Relaxed structures from a DFT study of one CO molecule in hydrogenated amorphous silicon carbide (SiC:H) with 42% H (modelled as Si40C44H60)

They can include metastable forms, forms that only their symmetry keeps from distorting, and reference structures, such as a clean host or a free molecule. Many lattices were held, and may come from another functional. Learned potentials proposed many of the starting structures, and made any amorphous part.

A cell of the film with one added CO (45 C, 60 H, 1 O and 40 Si atoms), relaxed in r2SCAN+rVV10:
146
Lattice="11.4474 0.0899 0.2457 0.0923 10.924 -0.1013 0.2457 -0.1011 11.2469" pbc="T T T"
C 1.911 2.499 0.184
Si 3.047 0.983 0.267
H 6.264 9.438 0.35
H 2.801 9.496 0.378
C 2.143 10.377 0.419
C 3.362 5.433 0.49
H 5.362 0.545 0.987
H 7.334 2.761 1.045
C 9.468 5.068 1.002
Si 5.134 5.901 0.967
C 8.595 8.105 0.964
Si 10.452 8.687 0.972
C 10.572 2.075 1.051
H 10.473 5.463 1.203
H 4.863 7.329 1.212
H 11.265 7.51 1.387
Si 9.526 0.57 1.523
C 4.478 0.953 1.492
H 2.875 5.423 1.479
Si 0.728 2.506 1.698
H 5.32 3.704 1.801
H 4.751 1.92 1.919
H 9.011 4.873 1.986
Si 1.197 10.371 2.021
H 7.053 10.016 2.14
C 10.775 10.131 2.146
H 1.973 8.064 2.239
H 4.255 0.276 2.326
C 5.554 4.645 2.325
H 7.226 1.09 2.372
H 0.68 3.84 2.356
H 6.641 4.616 2.481
H 5.416 8.14 2.622
Si 7.68 8.78 2.641
C 8.227 1.165 2.81
H 6.424 6.73 2.803
C 1.298 1.16 2.872
H 8.449 2.234 2.911
C 2.098 8.952 2.874
H 3.167 9.198 2.866
H 2.355 1.359 3.091
C 6.241 7.727 3.204
H 10.677 7.913 3.506
H 8.583 6.21 3.619
H 3.32 5.158 3.74
H 0.785 1.236 3.834
Si 10.407 9.332 3.824
H 1.841 8.67 3.893
H 4.361 2.07 3.977
H 7.845 3.572 4.046
Si 4.679 4.581 3.982
H 0.75 6.884 4.048
H 10.557 4.403 4.114
C 8.611 9.42 4.18
Si 8.244 0.458 4.563
H 10.527 1.532 4.571
H 5.188 9.871 4.582
C 4.531 2.845 4.731
C 8.709 6.297 4.707
Si 5.539 7.418 4.921
C 0.378 6.551 5.016
H 4.129 7.909 5.007
O 3.054 10.893 4.979
C 7.672 3.549 5.128
H 0.829 9.953 5.061
Si 10.406 5.467 5.159
C 5.554 5.611 5.275
C 9.802 1.398 5.378
H 1.912 2.355 5.42
H 1.169 5.979 5.504
Si 8.399 7.992 5.462
C 11.267 9.681 5.495
Si 7.375 5.311 5.589
Si 6.128 2.56 5.661
C 6.721 0.769 5.772
H 2.675 5.265 5.795
Si 5.887 10.017 5.887
C 2.57 10.48 5.925
Si 3.156 2.833 6.072
Si 9.181 3.044 6.118
C 6.657 8.245 6.161
H 8.181 9.995 6.269
Si 11.317 8.035 6.434
Si 10.277 0.055 6.619
C 3.048 4.61 6.584
C 10.235 4.585 6.815
Si 4.808 5.045 6.928
C 9.549 7.764 6.97
C 8.713 10.432 7.1
H 0.833 2.791 7.312
C 5.735 3.416 7.344
H 4.273 8.972 7.357
C 4.846 9.902 7.417
Si 7.521 0.95 7.48
H 2.445 4.748 7.48
C 7.598 5.697 7.47
H 1.652 6.933 7.495
H 4.139 10.706 7.599
C 8.459 2.554 7.689
C 0.926 7.726 7.719
C 3.379 1.941 7.773
Si 9.35 6.071 7.787
H 2.866 0.981 7.854
Si 6.576 7.294 7.858
H 1.521 8.629 7.912
H 4.014 7.097 8.034
Si 11.433 3.947 8.137
H 0.39 0.661 8.238
Si 7.292 3.974 8.159
C 4.907 6.473 8.166
Si 8.869 9.005 8.2
H 0.814 4.998 8.326
C 10.801 0.43 8.376
H 2.739 2.606 8.378
Si 5.071 2.227 8.641
Si 9.675 1.867 8.895
C 6.441 0.832 9.019
Si 5.902 9.976 8.965
H 2.066 10.142 8.958
C 7.273 8.625 9.126
H 4.846 6.077 9.189
H 2.669 4.269 9.486
C 9.899 6.351 9.637
Si 11.557 7.424 9.627
Si 10.183 10.113 9.643
C 10.826 3.065 9.76
H 10.392 5.394 9.883
H 3.85 0.741 10.147
H 1.077 6.487 10.144
H 4.981 9.693 10.094
H 6.593 6.394 10.219
Si 1.28 10.288 10.213
Si 7.948 1.192 10.257
C 5.019 3.126 10.306
Si 6.769 3.973 10.383
Si 0.542 1.756 10.524
C 11.398 9.055 10.539
Si 3.295 3.791 10.746
H 5.214 2.317 11.021
C 6.893 5.734 11.046
Si 7.847 9.104 10.999
C 8.927 10.698 11.022
H 3.148 6.175 11.204
C 7.941 2.786 11.261
Si 8.749 6.299 11.324
Si 9.794 3.301 11.403

A cell of the film with one added CO (45 C, 60 H, 1 O and 40 Si atoms), relaxed in r2SCAN+rVV10:
146
Lattice="11.5108 0.0147 0.3365 0.017 11.3964 0.351 0.337 0.3487 11.2962" pbc="T T T"
C 2.861 0.784 0.29
H 0.671 6.466 0.276
H 7.403 1.221 0.367
Si 1.093 1.457 0.447
H 10.186 3.807 0.45
H 6.625 8.032 0.536
C 4.158 3.731 0.614
H 8.933 6.174 0.612
H 3.227 4.298 0.721
C 8.01 0.476 0.928
C 11.13 0.318 1.014
Si 10.342 8.065 0.971
H 5.339 10.138 1.105
Si 9.584 1.468 1.241
H 6.95 5.332 1.407
C 9.435 6.555 1.512
H 4.567 3.539 1.611
Si 1.675 8.916 1.704
H 10.189 5.797 1.776
C 1.032 2.519 2.001
H 1.768 3.334 2.033
C 5.242 10.5 2.136
H 1.896 5.706 2.207
Si 6.718 0.146 2.294
H 4.697 6.683 2.272
Si 3.565 11.425 2.257
H 6.68 8.428 2.385
C 11.225 8.9 2.443
H 6.199 1.537 2.502
H 11.557 2.996 2.471
H 7.751 4.245 2.525
C 7.166 5.174 2.473
H 9.619 1.978 2.644
Si 2.304 7.047 2.706
H 8.265 8.982 2.773
Si 8.285 6.628 2.941
C 2.754 9.865 2.929
Si 11.015 10.679 2.876
H 6.215 4.998 2.968
H 3.77 2.251 3.11
C 4.173 7.192 3.097
C 7.466 8.304 3.137
Si 4.42 9.107 3.21
C 3.34 1.258 3.286
H 9.634 10.853 3.378
Si 1.49 1.468 3.549
H 11.396 4.956 3.819
C 0.635 11.166 4.025
H 3.818 0.847 4.184
C 1.229 7.722 4.19
Si 10.872 8.088 4.214
H 4.119 4.8 4.296
H 1.884 5.069 4.299
C 7.288 11 4.367
C 9.38 6.64 4.464
Si 1.801 9.688 4.498
H 8.322 11.316 4.514
H 0.615 3.417 4.642
H 6.661 0.214 4.698
Si 4.511 6.195 4.688
Si 6.923 9.194 4.73
H 8.544 3.703 4.765
H 6.489 4.841 4.854
Si 10.455 5.237 4.944
C 5.075 9.241 4.948
H 10.007 2.755 5.025
H 9.783 0.426 5.089
C 1.225 2.611 5.06
H 2.215 3.07 5.2
Si 1.595 6.203 5.201
C 9.487 3.67 5.326
O 6.095 2.541 5.438
C 6.279 5.789 5.355
H 4.812 8.273 5.405
H 4.508 0.311 5.809
Si 7.981 6.582 5.816
C 10.593 9.159 5.783
Si 11.009 11.037 5.771
C 5.063 2.649 5.906
C 3.196 6.6 6.07
C 7.571 8.319 6.288
H 5.978 5.466 6.366
C 11.485 5.92 6.41
C 2.518 9.804 6.4
Si 4.399 10.241 6.363
H 8.262 11.478 6.537
Si 0.597 2.132 6.779
H 3.427 5.858 6.852
Si 9.077 9.151 6.91
Si 11.398 7.781 6.997
Si 2.325 8.033 7.017
C 11.551 0.345 7.068
Si 9.176 3.773 7.157
C 8.432 5.527 7.39
C 8.478 10.9 7.44
H 5.403 7.13 7.524
H 8.139 2.816 7.641
Si 0.27 4.913 7.619
H 1.725 4.605 7.728
H 7.422 5.236 7.737
Si 6.389 8.214 7.744
H 3.803 0.423 7.918
C 5.499 9.846 7.877
Si 1.541 10.783 7.86
H 6.383 1.035 7.979
C 10.81 3.34 8.015
C 10.011 8.073 8.238
Si 6.89 11.027 8.441
Si 9.986 11.394 8.425
C 2.859 0.322 8.473
H 4.45 3.141 8.459
Si 2.186 2.077 8.581
Si 8.881 6.711 8.781
C 2.732 7.783 8.824
H 4.862 9.818 8.772
H 2.571 6.711 9.014
H 3.8 7.963 8.996
H 11.509 5.774 9.142
C 3.621 3.138 9.178
H 3.297 4.18 9.307
C 7.332 7.639 9.295
Si 10.427 9.426 9.449
C 0.662 10.054 9.413
C 9.941 0.878 9.682
Si 10.689 2.603 9.775
H 6.646 6.918 9.771
C 0.923 2.028 9.927
H 9.361 5.938 9.961
Si 1.707 8.697 10.1
C 7.253 10.64 10.215
H 11.504 6.987 10.492
H 4.811 11 10.451
Si 3.366 11.196 10.6
H 5.632 1.947 10.672
Si 7.719 8.883 10.653
H 6.4 11.014 10.781
Si 11.607 11.698 10.778
Si 4.27 2.538 10.867
C 0.522 7.556 10.922
C 9.514 9.392 11.113
Si 8.805 11.214 11.059
H 8.904 3.659 11.223
C 9.943 3.318 11.338
C 2.783 9.56 11.312
H 5.21 4.724 11.38
H 3.715 8.988 11.482

A cell of the film with one added CO (45 C, 60 H, 1 O and 40 Si atoms), relaxed in r2SCAN+rVV10:
146
Lattice="11.5108 0.0147 0.3365 0.017 11.3964 0.351 0.337 0.3487 11.2962" pbc="T T T"
C 2.858 0.757 0.27
H 0.628 6.477 0.252
H 7.385 1.246 0.383
Si 1.098 1.457 0.429
H 10.189 3.82 0.447
H 6.614 8.074 0.529
H 8.883 6.199 0.611
C 4.639 3.344 0.72
C 8 0.495 0.929
C 11.124 0.327 1.003
Si 10.31 8.082 0.962
H 5.346 10.14 1.108
Si 9.582 1.482 1.236
H 3.872 3.936 1.229
H 6.868 5.389 1.445
H 5.231 2.834 1.486
C 9.398 6.574 1.505
Si 1.649 8.909 1.7
H 10.154 5.813 1.752
C 1.047 2.53 1.975
H 1.794 3.337 1.994
H 0.068 3.008 2.097
C 5.241 10.505 2.138
H 1.894 5.695 2.245
Si 3.558 11.422 2.245
Si 6.724 0.137 2.307
H 4.707 6.692 2.306
H 6.652 8.415 2.389
C 11.207 8.904 2.436
H 7.75 4.266 2.462
C 7.146 5.184 2.489
H 6.223 1.521 2.567
H 9.626 1.991 2.639
Si 2.297 7.047 2.717
H 8.233 8.984 2.769
Si 8.267 6.634 2.948
C 2.742 9.865 2.912
Si 11.006 10.688 2.863
H 6.227 4.965 3.026
H 3.763 2.256 3.081
C 4.166 7.198 3.117
C 7.439 8.304 3.14
Si 4.41 9.114 3.212
C 3.335 1.263 3.267
H 9.625 10.864 3.361
Si 1.489 1.48 3.533
H 11.387 4.971 3.818
C 0.624 11.182 4.011
H 3.822 0.867 4.167
C 1.215 7.739 4.189
Si 10.855 8.101 4.207
H 4.091 4.802 4.315
H 1.871 5.082 4.316
C 7.299 10.989 4.375
C 9.365 6.648 4.465
Si 1.792 9.711 4.484
H 8.34 11.28 4.511
H 0.611 3.429 4.628
H 6.689 0.224 4.704
Si 4.493 6.193 4.705
Si 6.904 9.192 4.734
H 8.538 3.718 4.76
H 6.439 4.782 4.949
Si 10.445 5.251 4.943
C 5.057 9.264 4.949
C 1.222 2.623 5.046
H 10 2.768 5.026
H 9.775 0.451 5.074
H 2.211 3.086 5.18
Si 1.58 6.222 5.207
C 9.479 3.683 5.325
C 6.254 5.769 5.392
H 4.776 8.303 5.412
H 4.526 0.358 5.812
Si 7.965 6.577 5.821
C 10.57 9.178 5.766
Si 10.996 11.056 5.758
C 3.18 6.627 6.074
C 7.552 8.317 6.286
H 5.948 5.517 6.421
C 11.469 5.941 6.409
C 2.507 9.844 6.38
Si 4.393 10.283 6.355
H 8.254 11.49 6.523
Si 0.592 2.151 6.77
H 3.404 5.903 6.874
Si 9.058 9.162 6.897
Si 11.382 7.808 6.981
Si 2.297 8.074 6.985
C 11.536 0.367 7.057
Si 9.171 3.787 7.157
C 8.428 5.538 7.398
C 8.467 10.911 7.425
H 5.379 7.15 7.549
H 8.133 2.826 7.636
Si 0.262 4.932 7.614
H 1.718 4.623 7.71
Si 6.374 8.231 7.746
H 7.422 5.246 7.753
Si 1.527 10.806 7.848
H 3.798 0.426 7.919
H 6.375 1.059 7.92
C 5.488 9.866 7.867
C 10.807 3.357 8.01
C 10.003 8.096 8.227
Si 6.877 11.053 8.421
Si 9.97 11.416 8.413
C 2.852 0.337 8.47
H 4.369 3.392 8.522
Si 2.178 2.094 8.583
Si 8.879 6.735 8.777
C 2.687 7.817 8.788
H 4.856 9.843 8.765
H 2.535 6.739 8.944
H 3.754 8.002 8.951
H 11.512 5.788 9.143
C 3.558 3.206 9.24
C 7.333 7.665 9.288
Si 10.408 9.45 9.438
C 0.641 10.076 9.398
H 3.11 4.176 9.496
C 9.925 0.9 9.672
Si 10.683 2.619 9.768
H 6.659 6.941 9.768
C 0.912 2.031 9.917
H 9.363 5.97 9.961
Si 1.661 8.701 10.082
C 7.235 10.673 10.199
H 5.552 1.713 10.342
H 4.772 10.895 10.448
H 11.442 6.995 10.483
Si 7.703 8.915 10.641
Si 3.338 11.166 10.591
Si 4.326 2.431 10.802
H 6.376 11.043 10.76
Si 11.589 11.71 10.767
C 0.473 7.565 10.902
Si 8.786 11.243 11.049
C 3.681 6.305 11.148
O 4.737 6.73 11.107
C 9.496 9.422 11.103
H 8.904 3.679 11.222
C 9.942 3.334 11.334
C 2.731 9.549 11.306
H 5.652 4.376 11.493
H 3.672 9 11.479

A cell of the film with one added CO (45 C, 60 H, 1 O and 40 Si atoms), relaxed in r2SCAN+rVV10:
146
Lattice="11.5108 0.0147 0.3365 0.017 11.3964 0.351 0.337 0.3487 11.2962" pbc="T T T"
H 0.657 6.46 0.332
C 2.817 0.764 0.351
H 7.4 1.232 0.414
Si 1.061 1.442 0.511
H 10.36 3.734 0.545
C 3.883 3.79 0.643
H 2.916 4.301 0.578
H 8.894 6.19 0.645
H 6.607 8.033 0.573
C 7.998 0.483 0.978
Si 10.329 8.059 1.018
C 11.109 0.298 1.068
H 5.329 10.139 1.154
Si 9.579 1.454 1.306
H 6.881 5.366 1.475
C 9.408 6.553 1.545
H 4.138 3.67 1.7
H 10.15 5.78 1.797
Si 1.67 8.903 1.757
C 0.998 2.501 2.069
H 1.718 3.329 2.099
C 5.23 10.501 2.185
Si 6.702 0.154 2.341
H 1.898 5.696 2.273
H 4.698 6.682 2.329
Si 3.548 11.417 2.312
H 6.688 8.45 2.424
H 6.182 1.545 2.549
H 7.752 4.261 2.523
C 7.148 5.179 2.526
C 11.221 8.885 2.491
H 11.517 2.96 2.55
H 9.608 1.942 2.716
Si 2.306 7.038 2.764
H 8.273 8.983 2.835
Si 11.006 10.662 2.93
Si 8.273 6.632 2.984
C 2.746 9.855 2.982
H 6.224 4.969 3.059
H 3.757 2.245 3.158
C 4.176 7.188 3.156
C 7.463 8.313 3.185
C 3.329 1.252 3.337
Si 4.415 9.106 3.262
H 9.625 10.824 3.435
Si 1.48 1.455 3.607
H 11.421 4.991 3.851
C 0.627 11.154 4.078
H 3.815 0.853 4.236
C 1.227 7.717 4.245
Si 10.868 8.08 4.261
H 4.109 4.787 4.351
H 1.89 5.062 4.361
C 7.278 11.012 4.416
C 9.379 6.642 4.499
Si 1.795 9.68 4.552
H 8.314 11.325 4.555
H 6.654 0.231 4.748
H 0.642 3.422 4.707
Si 4.51 6.178 4.742
H 8.578 3.7 4.77
Si 6.915 9.201 4.777
H 10.044 2.759 5.044
H 6.461 4.774 4.984
Si 10.469 5.248 4.972
C 5.067 9.251 5
H 9.777 0.419 5.137
C 1.229 2.598 5.123
H 2.229 3.035 5.268
C 9.519 3.674 5.335
Si 1.597 6.2 5.258
C 6.273 5.761 5.423
H 4.8 8.286 5.459
Si 7.983 6.575 5.849
C 10.586 9.15 5.831
Si 10.999 11.027 5.822
H 4.517 0.339 5.872
C 3.198 6.598 6.125
C 7.564 8.311 6.327
C 2.515 9.806 6.45
Si 4.395 10.262 6.413
H 5.969 5.512 6.454
C 11.484 5.917 6.458
H 8.259 11.467 6.584
Si 0.585 2.12 6.837
H 3.428 5.861 6.911
Si 11.396 7.78 7.047
Si 9.07 9.141 6.957
C 11.539 0.335 7.121
Si 2.327 8.033 7.067
Si 9.188 3.774 7.162
C 8.447 5.526 7.412
C 8.472 10.89 7.488
H 8.134 2.801 7.571
H 5.389 7.139 7.577
Si 0.26 4.907 7.668
H 7.435 5.239 7.74
H 1.714 4.591 7.787
Si 6.383 8.217 7.787
C 5.494 9.851 7.924
Si 1.527 10.77 7.912
H 3.785 0.407 7.98
H 6.384 1.044 8.002
C 10.796 3.334 8.066
C 10.007 8.069 8.288
C 2.84 0.301 8.531
H 4.498 2.903 8.489
Si 6.883 11.032 8.485
Si 9.975 11.39 8.477
Si 2.17 2.056 8.64
Si 8.875 6.704 8.818
H 4.859 9.817 8.82
C 2.725 7.778 8.876
H 2.564 6.705 9.061
H 3.793 7.957 9.053
C 3.665 3.059 9.188
H 3.463 4.138 9.22
H 11.498 5.77 9.189
C 7.329 7.64 9.334
Si 10.414 9.422 9.502
C 0.649 10.045 9.467
C 9.93 0.877 9.735
O 6.666 4.324 9.746
Si 10.673 2.603 9.835
C 7.209 3.324 9.842
H 6.64 6.924 9.81
C 0.909 2.023 9.986
H 9.35 5.922 9.995
Si 1.697 8.687 10.152
C 7.242 10.645 10.261
H 11.495 6.975 10.543
H 4.798 11.024 10.514
Si 7.709 8.885 10.694
Si 3.346 11.185 10.658
H 6.385 11.012 10.826
Si 11.592 11.69 10.83
H 5.579 1.99 10.915
Si 4.189 2.544 10.953
C 0.511 7.547 10.972
Si 8.79 11.219 11.111
C 9.501 9.393 11.165
C 10.01 3.327 11.438
H 9.015 3.782 11.404
C 2.777 9.544 11.364
H 4.963 4.806 11.488
H 3.709 8.969 11.528

A cell of the film with one added CO (45 C, 60 H, 1 O and 40 Si atoms), relaxed in r2SCAN+rVV10:
146
Lattice="11.5108 0.0147 0.3365 0.017 11.3964 0.351 0.337 0.3487 11.2962" pbc="T T T"
C 2.869 0.804 0.285
H 0.743 6.46 0.273
H 7.409 1.165 0.38
Si 1.093 1.441 0.456
H 10.185 3.779 0.459
H 6.661 8.007 0.553
H 9.047 6.117 0.669
C 8.038 0.427 0.927
C 11.144 0.29 1.009
Si 10.418 8.055 0.966
H 5.356 10.103 1.105
Si 9.596 1.434 1.238
H 3.217 4.18 1.23
H 6.99 5.504 1.445
C 9.559 6.546 1.539
Si 1.722 8.906 1.711
H 10.325 5.818 1.844
C 0.979 2.474 2.028
O 5.257 3.511 2.035
H 1.662 3.329 2.086
C 5.266 10.467 2.135
H 1.899 5.699 2.243
H 4.719 6.667 2.292
Si 3.589 11.422 2.253
H 6.821 8.501 2.382
H 6.265 1.428 2.53
H 11.481 2.895 2.5
C 7.217 5.393 2.513
C 11.275 8.883 2.451
H 9.61 1.938 2.643
H 7.695 4.412 2.625
Si 6.787 11.455 2.648
Si 2.333 7.035 2.725
H 8.377 9.109 2.836
C 2.787 9.856 2.938
Si 11.041 10.654 2.876
H 6.278 5.395 3.04
Si 8.414 6.726 2.955
H 3.638 2.258 3.097
C 5.597 3.184 3.077
C 4.202 7.172 3.123
C 7.595 8.392 3.149
Si 4.449 9.09 3.22
C 3.313 1.236 3.286
H 9.659 10.823 3.373
Si 1.47 1.423 3.558
H 11.443 4.947 3.838
C 0.644 11.127 4.034
H 3.823 0.892 4.193
C 1.269 7.709 4.21
Si 10.92 8.075 4.239
H 1.926 5.052 4.325
H 4.123 4.787 4.351
C 7.325 10.998 4.399
C 9.442 6.645 4.499
Si 1.834 9.673 4.505
H 8.363 11.31 4.52
H 0.65 3.402 4.647
H 6.702 0.253 4.696
Si 4.539 6.176 4.721
H 8.575 3.71 4.761
Si 6.97 9.197 4.757
H 6.486 4.768 4.915
H 10.031 2.748 5.015
Si 10.5 5.226 4.961
C 5.116 9.233 4.954
H 9.803 0.398 5.094
C 1.236 2.578 5.064
H 2.238 3.01 5.205
Si 1.635 6.189 5.224
C 9.517 3.664 5.324
C 6.305 5.742 5.387
H 4.852 8.269 5.416
H 4.564 0.322 5.818
Si 8.012 6.553 5.829
C 10.622 9.134 5.803
Si 11.023 11.003 5.78
C 3.231 6.592 6.095
C 7.597 8.289 6.303
H 6.002 5.458 6.409
C 11.53 5.897 6.434
C 2.553 9.796 6.395
Si 4.437 10.246 6.364
H 8.291 11.438 6.546
Si 0.6 2.1 6.777
H 3.46 5.855 6.882
Si 9.106 9.115 6.926
Si 11.434 7.759 7.018
Si 2.367 8.029 7.027
C 11.568 0.313 7.07
Si 9.198 3.75 7.155
C 8.464 5.502 7.405
H 5.426 7.112 7.543
C 8.507 10.863 7.45
H 8.156 2.787 7.616
Si 0.294 4.883 7.643
H 7.454 5.211 7.75
H 1.747 4.574 7.79
Si 6.415 8.193 7.758
H 3.806 0.386 7.915
C 5.528 9.83 7.883
Si 1.559 10.751 7.857
H 6.43 1.015 7.979
C 10.827 3.312 8.016
H 4.581 2.556 8.341
C 10.042 8.041 8.254
Si 6.922 11.002 8.449
Si 10.012 11.361 8.431
C 2.866 0.275 8.47
Si 2.198 2.033 8.547
H 3.741 4.038 8.838
Si 8.91 6.682 8.798
C 2.793 7.79 8.829
H 4.887 9.808 8.775
C 3.776 2.95 8.973
H 2.637 6.719 9.028
H 3.862 7.973 8.987
H 11.506 5.735 9.166
C 7.36 7.612 9.308
C 0.691 10.031 9.418
Si 10.46 9.396 9.46
C 9.971 0.852 9.684
Si 10.709 2.581 9.776
H 6.677 6.889 9.785
C 0.953 2.023 9.925
H 9.381 5.915 9.986
Si 1.772 8.7 10.104
C 7.288 10.606 10.221
H 4.852 11.079 10.446
H 11.583 6.986 10.484
Si 3.397 11.214 10.603
Si 7.755 8.851 10.666
Si 4.114 2.681 10.829
H 6.439 10.978 10.795
Si 11.638 11.679 10.775
C 0.6 7.552 10.918
H 5.576 2.457 11.043
H 2.581 4.61 11.045
H 4.282 5.094 11.026
C 9.553 9.36 11.123
Si 8.843 11.179 11.058
H 8.911 3.62 11.217
C 9.952 3.287 11.339
C 2.84 9.569 11.322
C 3.573 4.371 11.452
H 3.774 8.998 11.488

A cell of the film (44 C, 60 H and 40 Si atoms), relaxed in r2SCAN+rVV10:
144
Lattice="11.5108 0.0147 0.3365 0.017 11.3964 0.351 0.337 0.3487 11.2962" pbc="T T T"
C 2.864 0.78 0.284
H 0.664 6.466 0.28
H 7.405 1.226 0.37
Si 1.098 1.455 0.444
H 10.193 3.806 0.449
H 6.615 8.045 0.534
C 4.181 3.715 0.59
H 8.915 6.18 0.617
H 3.25 4.277 0.725
C 8.012 0.479 0.929
C 11.133 0.316 1.012
Si 10.336 8.064 0.973
H 5.343 10.139 1.106
Si 9.588 1.468 1.241
H 6.898 5.362 1.438
C 9.424 6.557 1.514
H 4.616 3.517 1.574
Si 1.675 8.912 1.707
H 10.175 5.795 1.773
C 1.034 2.517 1.998
H 1.77 3.332 2.031
C 5.245 10.501 2.137
H 1.905 5.703 2.213
Si 6.719 0.148 2.295
H 4.702 6.682 2.281
Si 3.568 11.425 2.256
H 6.694 8.445 2.383
C 11.224 8.897 2.444
H 6.201 1.539 2.504
H 11.559 2.994 2.466
H 7.76 4.259 2.493
C 7.159 5.18 2.489
H 9.624 1.978 2.643
Si 2.31 7.045 2.712
H 8.279 8.983 2.792
Si 8.282 6.631 2.949
C 2.756 9.864 2.927
Si 11.017 10.677 2.875
H 6.232 4.978 3.019
H 3.761 2.259 3.089
C 4.179 7.191 3.107
C 7.47 8.311 3.143
Si 4.423 9.109 3.212
C 3.343 1.264 3.278
H 9.636 10.852 3.375
Si 1.493 1.466 3.547
H 11.397 4.957 3.822
C 0.636 11.165 4.024
H 3.833 0.874 4.178
C 1.23 7.723 4.193
Si 10.872 8.086 4.216
H 4.108 4.79 4.3
H 1.882 5.069 4.305
C 7.29 11.007 4.372
C 9.377 6.637 4.469
Si 1.804 9.69 4.498
H 8.328 11.314 4.51
H 0.618 3.415 4.641
H 6.67 0.231 4.701
Si 4.509 6.18 4.695
Si 6.92 9.198 4.734
H 8.547 3.706 4.761
H 6.458 4.774 4.943
Si 10.455 5.237 4.947
H 10.008 2.755 5.027
C 5.072 9.252 4.951
H 9.785 0.426 5.086
C 1.227 2.608 5.059
H 2.217 3.068 5.197
Si 1.595 6.205 5.206
C 9.488 3.669 5.327
C 6.268 5.759 5.386
H 4.802 8.287 5.409
H 4.525 0.341 5.817
Si 7.976 6.57 5.821
C 10.59 9.157 5.782
Si 11.008 11.034 5.769
C 3.196 6.6 6.074
C 7.565 8.311 6.287
H 5.959 5.505 6.413
C 11.485 5.921 6.413
C 2.521 9.811 6.398
Si 4.402 10.265 6.362
H 8.267 11.471 6.534
Si 0.595 2.128 6.778
H 3.424 5.864 6.861
Si 9.073 9.144 6.908
Si 11.398 7.783 6.999
Si 2.329 8.039 7.016
C 11.549 0.342 7.067
Si 9.176 3.771 7.159
C 8.433 5.524 7.399
C 8.48 10.894 7.437
H 5.39 7.142 7.534
H 8.136 2.812 7.634
Si 0.267 4.912 7.622
H 1.722 4.606 7.736
H 7.425 5.23 7.748
Si 6.384 8.22 7.745
H 3.8 0.413 7.922
C 5.5 9.855 7.874
Si 1.538 10.779 7.859
H 6.391 1.045 7.95
C 10.811 3.337 8.014
C 10.009 8.072 8.239
H 4.47 3.091 8.428
Si 6.891 11.036 8.434
Si 9.985 11.392 8.424
C 2.856 0.314 8.475
Si 2.184 2.069 8.578
Si 8.879 6.713 8.786
C 2.729 7.785 8.824
H 4.863 9.827 8.77
H 2.569 6.712 9.009
H 3.797 7.965 9.001
C 3.639 3.118 9.148
H 11.5 5.77 9.146
H 3.339 4.168 9.264
C 7.329 7.644 9.295
C 0.658 10.052 9.414
Si 10.423 9.426 9.45
C 9.942 0.879 9.681
Si 10.691 2.603 9.774
H 6.642 6.924 9.773
C 0.925 2.028 9.926
H 9.357 5.945 9.97
Si 1.701 8.693 10.101
C 7.253 10.65 10.211
H 11.497 6.982 10.495
H 4.808 10.983 10.451
Si 3.363 11.186 10.601
H 5.638 1.923 10.652
Si 7.714 8.891 10.651
Si 4.281 2.523 10.846
H 6.399 11.025 10.776
Si 11.607 11.697 10.777
C 0.515 7.553 10.923
C 9.51 9.394 11.114
Si 8.805 11.219 11.059
H 8.909 3.661 11.224
C 9.948 3.319 11.338
H 5.215 4.716 11.343
C 2.778 9.553 11.314
H 3.71 8.979 11.482
